Relaxed structures from a DFT study of an O vacancy near the interface of amorphous HfO2 on amorphous In2O3

They can include metastable forms and reference structures, such as a clean host or a free molecule. Learned potentials proposed many of the starting structures, and made any amorphous part.

A reaction's end (H2Hf40In52O157), relaxed in HSE06:
251
Lattice="11 0 0 0 11 0 0 0 26.2338" pbc="T T T"
O 10.845 9.47 0.014
O 9.486 7.142 0.3
Hf 7.687 8.098 0.28
O 5.748 9.436 0.282
O 10.977 4.501 0.396
Hf 5.539 5.492 0.362
O 3.834 6.432 0.506
O 1.009 0.83 0.56
In 9.793 0.208 0.668
O 7.707 0.794 0.711
In 1.75 5.653 0.664
O 2.693 3.652 0.969
O 2.723 9.716 1.087
In 5.715 0.321 1.418
In 0.738 2.863 1.412
In 4.181 8.285 1.386
O 3.772 1.276 1.607
O 6.463 7.099 1.605
O 8.626 9.312 1.698
O 9.86 1.946 1.93
In 10.722 8.322 1.933
In 7.93 2.9 2.062
O 5.589 4.584 2.112
O 1.527 7.261 2.065
In 2.099 0.156 2.471
O 6.135 2.002 2.616
In 4.219 3.055 2.709
O 8.318 4.811 2.833
O 1.016 4.762 2.862
O 0.211 10.151 3.047
O 1.325 1.955 3.278
O 5.637 10.217 3.263
In 6.594 5.914 3.429
O 4.204 7.581 3.356
In 7.487 9.262 3.399
In 10.156 5.321 3.598
In 2.367 6.474 3.792
O 10.1 7.429 3.758
In 10.251 1.506 3.982
O 8.24 2.161 4.142
O 3.515 4.511 4.143
O 7.22 7.58 4.45
O 2.662 10.595 4.508
In 6.354 1.007 4.596
In 1.626 3.604 4.627
O 4.381 2.017 4.652
O 10.49 3.474 4.829
In 4.212 9.083 4.839
O 7.943 10.555 4.925
In 0.779 9.599 5.024
O 2.233 8.074 5.279
O 6.43 5.007 5.387
O 1.353 5.594 5.542
O 9.219 5.495 5.633
In 8.989 7.524 5.639
O 10.718 0.485 5.702
In 8.286 3.604 5.667
In 4.804 3.728 5.817
In 3.225 0.875 6.154
O 5.078 10.684 6.171
O 6.687 2.397 6.284
O 1.856 2.546 6.415
O 10.367 8.908 6.472
O 4.626 7.919 6.609
In 9.008 10.554 6.685
In 10.822 4.924 6.888
In 2.659 6.757 6.965
In 6.022 6.353 7.099
O 4.19 5.213 7.22
O 7.577 7.876 7.161
In 0.37 1.589 7.54
O 4.23 2.345 7.476
O 9.701 3.15 7.491
O 1.908 10.91 7.682
In 6.021 1.386 7.947
In 5.701 9.362 7.852
O 1.554 5.005 8.128
O 7.418 10.764 8.082
O 10.052 6.364 8.242
O 10.157 0.121 8.418
In 2.983 3.625 8.516
O 7.319 5.156 8.582
O 1.721 7.709 8.557
In 0.471 9.353 8.578
In 8.29 7.173 9.018
O 5.905 7.693 9.106
O 4.732 10.965 9.075
O 1.56 2.168 9.393
In 8.839 3.615 9.383
In 0.659 6.14 9.598
In 2.717 0.355 9.677
O 6.622 2.359 9.692
O 9.625 8.853 9.653
In 8.652 10.828 9.975
O 4.089 4.226 10.13
In 6.086 4.447 10.12
O 10.494 4.499 10.255
O 1.449 9.943 10.529
O 9.412 1.838 10.637
In 5.622 0.845 10.933
O 6.768 10.074 10.88
In 0.463 2.861 11.099
O 7.957 7.285 11.129
In 5.826 8.036 11.127
O 7.865 4.255 11.306
O 0.566 7.139 11.414
O 3.649 1.042 11.483
O 1.784 4.613 11.619
O 5.756 5.869 11.69
In 9.748 8.256 11.692
In 3.716 5.282 11.938
O 3.752 7.486 11.904
In 2.039 8.627 12.017
O 9.095 10.26 12.098
In 8.364 2.587 12.395
O 6.782 1.243 12.592
In 7.654 5.831 12.712
O 1.016 1.548 12.757
In 0.223 5.452 12.751
O 10.299 3.631 12.929
O 5.983 8.736 13.135
In 10.619 0.004 13.228
In 3.092 2.103 13.194
O 4.545 3.534 13.156
In 7.29 10.333 13.248
O 9.498 6.761 13.289
O 0.202 8.991 13.262
O 3.12 9.107 13.886
O 9.302 1.562 14.015
O 3.928 5.846 14.148
O 7.307 3.712 14.18
O 1.734 3.749 14.267
Hf 4.606 7.795 14.274
O 6.526 6.249 14.462
Hf 0.167 2.621 14.631
O 0.743 6.263 14.622
O 3.692 0.804 14.825
Hf 5.401 4.363 14.774
Hf 10.359 7.824 14.927
O 8.745 9.219 14.907
O 0.465 0.504 15.115
O 7.017 0.449 15.216
In 2.158 10.358 15.179
Hf 2.38 5.415 15.498
Hf 8.05 2.346 15.552
O 9.764 3.691 15.686
O 0.966 8.671 15.78
O 5.703 8.356 15.857
O 3.638 3.824 15.981
O 9.123 6.551 16.149
Hf 5.128 0.897 16.246
O 5.973 2.712 16.214
O 3.167 7.24 16.2
Hf 7.038 6.983 16.408
H 4.543 9.381 16.516
O 9.214 1.048 16.633
O 0.963 2.389 16.606
Hf 8.239 10.265 16.603
O 5.708 5.42 16.653
H 3.977 9.868 16.767
Hf 9.374 4.827 17.278
O 10.197 9.796 17.287
Hf 0.115 0.7 17.444
O 8.023 3.35 17.445
O 1.712 5.029 17.358
Hf 2.034 8.272 17.436
O 1.848 10.411 17.445
O 6.279 10.761 17.489
Hf 2.587 3.102 17.643
O 7.815 8.479 17.627
O 3.815 1.196 17.703
Hf 6.251 4.118 18.013
O 0.406 7.33 18.125
O 7.609 5.736 18.233
O 4.421 3.519 18.554
O 10.564 4.41 18.774
O 1.504 1.536 18.949
O 8.41 10.393 18.911
Hf 9.911 8.65 18.961
O 10.094 1.494 19.087
Hf 6.548 9.641 19.122
O 2.978 9.026 19.157
Hf 2.962 0.102 19.349
O 5.787 7.805 19.285
Hf 1.124 5.749 19.404
O 3 6.405 19.437
O 2.113 3.831 19.608
O 8.868 7.327 19.969
O 4.92 10.547 19.971
Hf 0.226 2.867 20.127
O 6.131 4.474 20.1
Hf 7.069 6.414 20.293
O 10.536 9.941 20.306
Hf 8.906 0.601 20.485
Hf 4.119 3.576 20.531
Hf 3.953 7.716 20.458
O 7.176 1.769 20.621
O 0.363 7.435 20.597
O 3.713 1.62 20.74
O 7.153 10.184 21.088
O 0.265 4.867 21.153
O 1.954 10.697 21.215
O 8.431 5.116 21.258
O 9.576 2.46 21.358
O 5.4 6.751 21.487
Hf 5.635 0.698 21.588
Hf 7.43 3.482 21.845
Hf 0.844 9.066 21.775
O 3.205 4.679 21.908
Hf 9.848 6.521 21.887
O 1.097 2.425 21.959
O 2.722 8.036 22.011
O 7.761 7.518 22.104
O 5.366 2.804 22.151
O 9.281 0.094 22.41
O 9.974 8.499 22.665
Hf 2.464 1.031 22.814
O 4.233 10.905 22.756
Hf 8.009 9.526 22.93
Hf 1.313 4.406 22.98
O 6.4 4.818 23.104
O 0.686 6.439 23.101
Hf 10.209 1.75 23.311
Hf 6.363 6.828 23.428
O 6.749 0.303 23.511
O 8.182 2.754 23.517
Hf 4.394 4.378 23.611
O 6.101 8.849 23.641
O 0.802 0.551 23.8
O 2.991 2.794 23.778
O 9.299 6.216 23.94
O 4.474 6.428 23.946
O 1.109 8.992 23.855
O 10.757 3.619 23.971
Hf 2.542 7.268 24.022
O 2.485 5.176 24.436
Hf 4.974 10.279 24.588
Hf 10.425 7.853 24.739
O 8.521 8.961 24.826
O 3.115 0.449 24.873
O 3.448 8.91 24.913
O 9.36 1.101 25.035
Hf 7.42 1.738 25.13
In 9.412 4.675 25.337
O 6.851 6.532 25.399
O 4.989 3.883 25.482
O 5.468 1.105 25.598
O 1.196 7.222 25.591
Hf 1.728 10.137 25.557
In 3.561 2.245 25.887
O 7.856 3.534 26.175

A reaction's end (H2Hf40In52O157), relaxed in HSE06:
251
Lattice="11 0 0 0 11 0 0 0 26.2338" pbc="T T T"
O 10.86 9.492 0.028
O 9.507 7.165 0.311
Hf 7.701 8.111 0.255
O 5.763 9.442 0.316
O 10.983 4.529 0.411
Hf 5.587 5.478 0.363
O 3.881 6.419 0.525
In 9.811 0.221 0.649
O 1.03 0.846 0.575
In 1.79 5.657 0.559
O 7.718 0.843 0.75
O 2.704 3.657 0.991
O 2.718 9.704 1.1
In 5.713 0.329 1.421
In 0.75 2.888 1.429
In 4.182 8.284 1.355
O 3.772 1.274 1.619
O 6.529 7.085 1.633
O 8.632 9.327 1.706
O 9.891 1.946 1.931
In 10.726 8.301 1.906
In 7.933 2.841 2.054
O 5.586 4.583 2.135
O 1.511 7.205 2.054
In 2.096 0.152 2.46
O 6.114 2.001 2.649
In 4.202 3.06 2.709
O 1.01 4.723 2.901
O 8.31 4.704 2.978
O 0.221 10.128 3.069
O 1.345 1.939 3.3
O 4.186 7.592 3.343
O 5.641 10.212 3.285
In 6.603 5.889 3.437
In 7.472 9.211 3.375
In 10.172 5.306 3.626
In 2.359 6.441 3.774
O 10.083 7.412 3.753
In 10.278 1.455 3.96
O 8.247 2.03 4.13
O 3.495 4.509 4.165
O 7.215 7.552 4.465
O 2.663 10.566 4.52
In 6.341 0.964 4.592
O 4.355 2.016 4.661
In 1.593 3.595 4.658
O 10.453 3.419 4.811
In 4.213 9.065 4.842
In 0.788 9.568 5.031
O 7.901 10.454 4.961
O 2.235 8.032 5.28
O 6.428 4.996 5.403
In 8.3 3.565 5.571
O 1.289 5.574 5.556
In 8.987 7.491 5.636
O 10.706 0.445 5.696
O 9.232 5.464 5.67
In 4.802 3.725 5.813
In 3.206 0.87 6.142
O 6.684 2.384 6.248
O 5.079 10.701 6.178
O 1.822 2.52 6.425
O 10.368 8.877 6.46
O 4.642 7.933 6.61
In 8.999 10.517 6.678
In 10.779 4.904 6.985
In 2.622 6.719 6.97
In 6.022 6.343 7.124
O 4.185 5.22 7.199
O 7.612 7.836 7.168
O 9.647 3.084 7.437
In 0.341 1.547 7.533
O 4.212 2.35 7.462
O 1.892 10.884 7.634
In 5.991 1.35 7.887
In 5.713 9.334 7.877
O 1.577 4.993 8.115
O 7.401 10.745 8.058
O 10.097 6.41 8.282
O 10.132 0.074 8.401
In 2.966 3.592 8.543
O 1.691 7.671 8.549
O 7.288 5.113 8.571
In 0.411 9.276 8.594
In 8.298 7.118 9.045
O 4.703 10.943 9.011
O 5.939 7.631 9.072
In 8.722 3.467 9.337
O 1.526 2.135 9.361
In 2.68 0.324 9.625
O 6.62 2.334 9.618
In 0.703 6.043 9.678
O 9.582 8.843 9.68
O 10.471 4.329 9.972
In 8.613 10.763 10.006
O 4.074 4.204 10.134
In 6.063 4.439 10.15
O 1.404 9.933 10.454
O 9.328 1.757 10.613
O 6.697 9.984 10.771
In 5.606 0.769 10.881
In 0.375 2.859 11.071
O 7.956 7.219 11.128
In 5.759 7.957 11.12
O 7.854 4.212 11.263
O 3.638 1.096 11.353
O 0.475 7.126 11.414
O 3.636 7.445 11.385
O 1.706 4.713 11.477
O 5.762 5.846 11.707
In 9.684 8.238 11.758
In 3.681 5.376 11.921
In 2.002 8.571 11.915
O 9.013 10.245 12.126
In 8.306 2.549 12.395
O 6.747 1.153 12.528
O 0.982 1.586 12.698
In 7.672 5.79 12.741
O 10.259 3.659 12.831
In 0.258 5.456 12.87
In 3.05 2.197 13.042
O 4.454 3.665 13.102
O 5.997 8.593 13.129
O 0.165 9.009 13.236
O 9.5 6.748 13.345
In 7.208 10.271 13.344
In 10.559 10.993 13.288
O 3.071 9.053 13.649
O 9.325 1.59 13.987
O 7.262 3.644 14.083
O 4.004 6.036 14.134
O 1.621 3.937 14.2
Hf 0.169 2.644 14.609
O 6.683 6.154 14.555
O 0.81 6.428 14.618
Hf 4.636 8.036 14.55
O 3.529 1.079 14.695
Hf 5.392 4.394 14.765
O 8.717 9.237 14.872
H 5.023 10.16 14.86
Hf 10.401 7.912 14.985
In 2.285 10.377 15.014
O 0.539 0.523 15.095
O 7.07 0.494 15.177
Hf 8.005 2.345 15.544
Hf 2.43 5.543 15.499
O 9.745 3.718 15.62
O 0.997 8.811 15.783
O 3.617 3.921 15.926
Hf 5.019 0.736 16.068
O 5.852 8.278 16.071
O 5.933 2.667 16.152
O 9.264 6.572 16.235
O 3.22 7.328 16.197
H 3.429 9.869 16.4
Hf 7.137 6.907 16.465
O 9.192 1.055 16.603
O 0.931 2.444 16.572
Hf 8.19 10.277 16.591
O 5.718 5.383 16.677
O 10.124 9.811 17.206
Hf 9.419 4.797 17.268
O 1.724 5.097 17.34
Hf 0.087 0.75 17.447
O 8.033 3.333 17.415
Hf 2.127 8.472 17.428
O 6.194 10.69 17.39
O 3.691 1.162 17.575
Hf 2.583 3.134 17.606
O 7.926 8.463 17.714
O 1.535 10.398 17.941
Hf 6.242 4.047 17.989
O 7.646 5.686 18.234
O 0.515 7.46 18.161
O 4.419 3.437 18.545
O 10.6 4.441 18.78
O 1.522 1.694 18.933
Hf 9.889 8.663 18.867
O 8.329 10.522 18.86
O 10.108 1.526 19.098
O 3.231 9.056 19.123
Hf 6.503 9.711 19.09
Hf 2.947 0.171 19.317
Hf 1.164 5.82 19.384
O 5.858 7.847 19.365
O 3.074 6.361 19.508
O 2.137 3.914 19.609
O 4.964 10.761 19.911
O 8.997 7.233 19.954
Hf 0.249 2.919 20.132
O 6.13 4.484 20.071
Hf 7.126 6.416 20.243
O 10.413 9.915 20.318
Hf 8.915 0.613 20.478
Hf 4.093 3.646 20.517
Hf 4.001 7.704 20.483
O 7.192 1.813 20.649
O 0.459 7.444 20.653
O 3.66 1.7 20.802
O 7.14 10.222 21.094
O 0.278 4.905 21.169
O 1.922 10.734 21.19
O 8.425 5.13 21.303
O 9.594 2.473 21.369
O 5.444 6.685 21.492
Hf 5.628 0.768 21.565
Hf 0.824 9.107 21.754
Hf 7.431 3.505 21.868
Hf 9.88 6.536 21.86
O 1.099 2.466 21.984
O 3.194 4.708 21.96
O 2.759 8.084 22.023
O 7.778 7.562 22.063
O 5.363 2.859 22.159
O 9.283 0.117 22.428
O 9.986 8.509 22.674
O 4.25 10.921 22.746
Hf 2.478 1.061 22.791
Hf 8.018 9.543 22.908
Hf 1.318 4.436 23
O 6.427 4.808 23.19
O 0.683 6.455 23.157
Hf 10.227 1.768 23.301
Hf 6.396 6.828 23.39
O 8.201 2.779 23.542
O 6.761 0.323 23.551
Hf 4.412 4.392 23.621
O 6.123 8.851 23.657
O 0.82 0.573 23.8
O 2.997 2.809 23.81
O 1.125 9.018 23.84
O 9.286 6.237 23.947
O 4.494 6.444 23.939
O 10.77 3.631 23.998
Hf 2.572 7.303 23.995
O 2.483 5.207 24.493
Hf 4.995 10.304 24.565
Hf 10.443 7.858 24.715
O 8.546 8.983 24.825
O 3.132 0.45 24.874
O 3.473 8.92 24.928
O 9.366 1.124 25.047
Hf 7.431 1.745 25.122
In 9.417 4.675 25.321
O 6.852 6.563 25.403
O 4.983 3.886 25.51
Hf 1.743 10.134 25.538
O 5.478 1.112 25.623
O 1.236 7.303 25.599
In 3.557 2.246 25.886
O 7.85 3.569 26.205

A reaction's end (Hf40In52O157), relaxed in HSE06:
249
Lattice="11 0 0 0 11 0 0 0 26.2338" pbc="T T T"
O 10.857 9.498 0.032
O 9.505 7.166 0.309
Hf 7.698 8.119 0.256
O 5.765 9.444 0.318
O 10.987 4.535 0.415
Hf 5.603 5.474 0.368
In 1.798 5.66 0.549
O 3.894 6.416 0.524
In 9.807 0.228 0.644
O 1.031 0.846 0.578
O 7.717 0.854 0.747
O 2.706 3.66 0.991
O 2.722 9.701 1.105
In 5.717 0.329 1.424
In 0.753 2.892 1.432
In 4.19 8.282 1.356
O 3.774 1.274 1.623
O 6.544 7.079 1.635
O 8.635 9.334 1.701
O 9.895 1.948 1.93
In 10.729 8.302 1.907
In 7.936 2.841 2.057
O 5.591 4.58 2.14
O 1.513 7.199 2.052
In 2.101 0.15 2.464
O 6.12 1.998 2.654
In 4.209 3.056 2.713
O 1.015 4.717 2.904
O 8.312 4.7 2.985
O 0.227 10.125 3.074
O 1.348 1.936 3.301
O 4.199 7.579 3.339
O 5.652 10.204 3.279
In 6.604 5.888 3.443
In 7.485 9.205 3.375
In 10.177 5.304 3.622
O 10.073 7.409 3.744
In 2.369 6.431 3.767
In 10.284 1.447 3.959
O 8.257 2.023 4.128
O 3.503 4.501 4.167
O 7.212 7.552 4.469
O 2.675 10.557 4.516
In 6.354 0.952 4.591
O 4.364 2.006 4.66
In 1.601 3.589 4.66
O 10.46 3.414 4.813
In 4.225 9.052 4.838
In 0.803 9.561 5.033
O 7.922 10.449 4.955
O 2.248 8.023 5.271
O 6.436 4.989 5.405
In 8.308 3.561 5.566
O 1.296 5.57 5.55
In 8.988 7.488 5.635
O 10.723 0.441 5.697
O 9.236 5.462 5.663
In 4.815 3.71 5.813
In 3.225 0.856 6.138
O 6.695 2.376 6.243
O 5.098 10.682 6.162
O 1.842 2.512 6.425
O 10.378 8.864 6.453
O 4.651 7.916 6.607
In 9.021 10.511 6.676
In 10.785 4.899 6.974
In 2.635 6.706 6.96
In 6.027 6.331 7.129
O 4.191 5.203 7.196
O 7.611 7.834 7.169
O 9.662 3.079 7.436
In 0.362 1.538 7.532
O 4.231 2.327 7.459
O 1.918 10.865 7.624
In 6.017 1.34 7.887
In 5.745 9.323 7.858
O 7.43 10.741 8.049
O 1.58 4.973 8.107
O 10.088 6.385 8.285
O 10.165 0.058 8.398
In 2.973 3.572 8.525
O 1.699 7.65 8.535
O 7.294 5.116 8.572
In 0.437 9.264 8.598
O 4.747 10.919 9.007
In 8.294 7.121 9.051
O 5.948 7.642 9.085
O 1.55 2.11 9.35
In 8.746 3.472 9.335
In 2.719 0.296 9.611
O 6.65 2.334 9.607
In 0.707 6.028 9.665
O 9.602 8.826 9.671
O 10.487 4.32 10.005
In 8.667 10.767 10.008
O 4.09 4.186 10.108
In 6.079 4.426 10.149
O 1.441 9.909 10.452
O 9.369 1.76 10.589
O 6.772 10.005 10.789
In 5.655 0.772 10.882
In 0.413 2.82 11.063
O 7.936 7.241 11.137
In 5.771 7.979 11.135
O 3.682 1.091 11.313
O 7.866 4.202 11.266
O 0.495 7.106 11.402
O 3.658 7.421 11.413
O 1.713 4.678 11.465
O 5.762 5.843 11.696
In 9.699 8.22 11.742
In 3.678 5.336 11.883
In 2.024 8.561 11.942
O 9.113 10.261 12.123
In 8.38 2.545 12.388
O 6.817 1.181 12.513
O 1.032 1.558 12.698
In 7.644 5.766 12.745
O 10.286 3.605 12.834
In 0.243 5.423 12.827
In 3.104 2.13 13.036
O 4.481 3.638 13.077
O 5.913 8.747 13.127
O 0.16 8.927 13.237
O 9.473 6.685 13.299
In 7.298 10.293 13.299
In 10.662 10.935 13.358
O 3.102 9.013 13.668
O 9.345 1.552 14.011
O 7.276 3.716 14.112
O 3.917 5.94 14.097
O 1.647 3.878 14.2
O 6.51 6.259 14.487
Hf 4.605 7.867 14.466
O 3.896 0.995 14.552
Hf 0.2 2.604 14.618
O 0.756 6.343 14.608
Hf 5.355 4.391 14.749
Hf 10.375 7.867 14.944
O 8.716 9.265 14.857
O 0.677 0.501 15.107
O 7.001 0.493 15.176
In 2.564 10.332 15.266
Hf 8.03 2.362 15.536
Hf 2.379 5.495 15.496
O 9.758 3.707 15.626
O 0.891 8.681 15.843
O 3.607 3.889 15.937
O 5.822 8.409 15.926
Hf 5.045 0.897 16.181
O 5.951 2.735 16.197
O 9.151 6.564 16.171
O 3.223 7.278 16.168
Hf 7.074 6.987 16.439
O 9.183 1.069 16.6
O 0.93 2.449 16.588
Hf 8.171 10.29 16.585
O 5.699 5.437 16.655
Hf 9.399 4.823 17.248
O 10.09 9.847 17.23
Hf 0.094 0.736 17.45
O 8.024 3.371 17.412
O 1.699 5.097 17.351
Hf 2.119 8.442 17.398
O 6.191 10.745 17.418
O 3.673 1.218 17.604
Hf 2.553 3.154 17.647
O 7.87 8.493 17.676
Hf 6.238 4.117 17.991
O 1.472 10.348 18.046
O 7.62 5.736 18.227
O 0.487 7.45 18.189
O 4.411 3.495 18.548
O 10.571 4.46 18.779
O 1.508 1.696 18.943
Hf 9.909 8.697 18.888
O 8.316 10.518 18.88
O 10.096 1.53 19.096
O 3.261 9.056 19.091
Hf 6.485 9.729 19.105
Hf 2.914 0.154 19.349
O 5.845 7.859 19.347
Hf 1.134 5.835 19.398
O 3.05 6.368 19.51
O 2.115 3.922 19.626
O 4.944 10.777 19.924
O 8.973 7.284 19.952
Hf 0.223 2.933 20.128
O 6.131 4.507 20.08
Hf 7.118 6.444 20.244
O 10.407 9.942 20.349
Hf 8.9 0.627 20.481
Hf 4.085 3.662 20.523
Hf 3.984 7.716 20.47
O 7.178 1.829 20.651
O 0.437 7.467 20.67
O 3.647 1.718 20.81
O 7.119 10.236 21.106
O 0.258 4.923 21.176
O 1.926 10.741 21.195
O 8.42 5.155 21.297
O 9.575 2.495 21.367
O 5.438 6.719 21.487
Hf 5.616 0.787 21.572
Hf 0.814 9.123 21.772
Hf 7.424 3.527 21.862
Hf 9.864 6.56 21.87
O 1.081 2.481 21.984
O 3.184 4.724 21.962
O 2.748 8.1 22.017
O 7.775 7.58 22.073
O 5.354 2.879 22.161
O 9.263 0.142 22.435
O 9.978 8.531 22.689
Hf 2.468 1.083 22.799
O 4.24 10.941 22.755
Hf 8.01 9.562 22.918
Hf 1.306 4.452 23
O 6.417 4.829 23.182
O 0.676 6.473 23.162
Hf 10.217 1.789 23.299
Hf 6.382 6.848 23.389
O 8.188 2.798 23.541
O 6.751 0.341 23.56
Hf 4.404 4.406 23.623
O 6.118 8.869 23.664
O 0.807 0.586 23.792
O 2.989 2.824 23.812
O 1.123 9.033 23.848
O 4.48 6.459 23.928
O 10.759 3.65 24.001
O 9.283 6.251 23.951
Hf 2.566 7.317 23.992
O 2.474 5.219 24.496
Hf 4.989 10.319 24.569
Hf 10.441 7.871 24.722
O 8.544 9.001 24.834
O 3.121 0.463 24.879
O 3.473 8.931 24.928
O 9.362 1.149 25.051
Hf 7.423 1.764 25.123
In 9.414 4.697 25.335
O 6.844 6.576 25.399
O 4.985 3.891 25.505
O 5.473 1.121 25.631
O 1.238 7.319 25.603
Hf 1.744 10.138 25.551
In 3.558 2.254 25.89
O 7.839 3.592 26.211
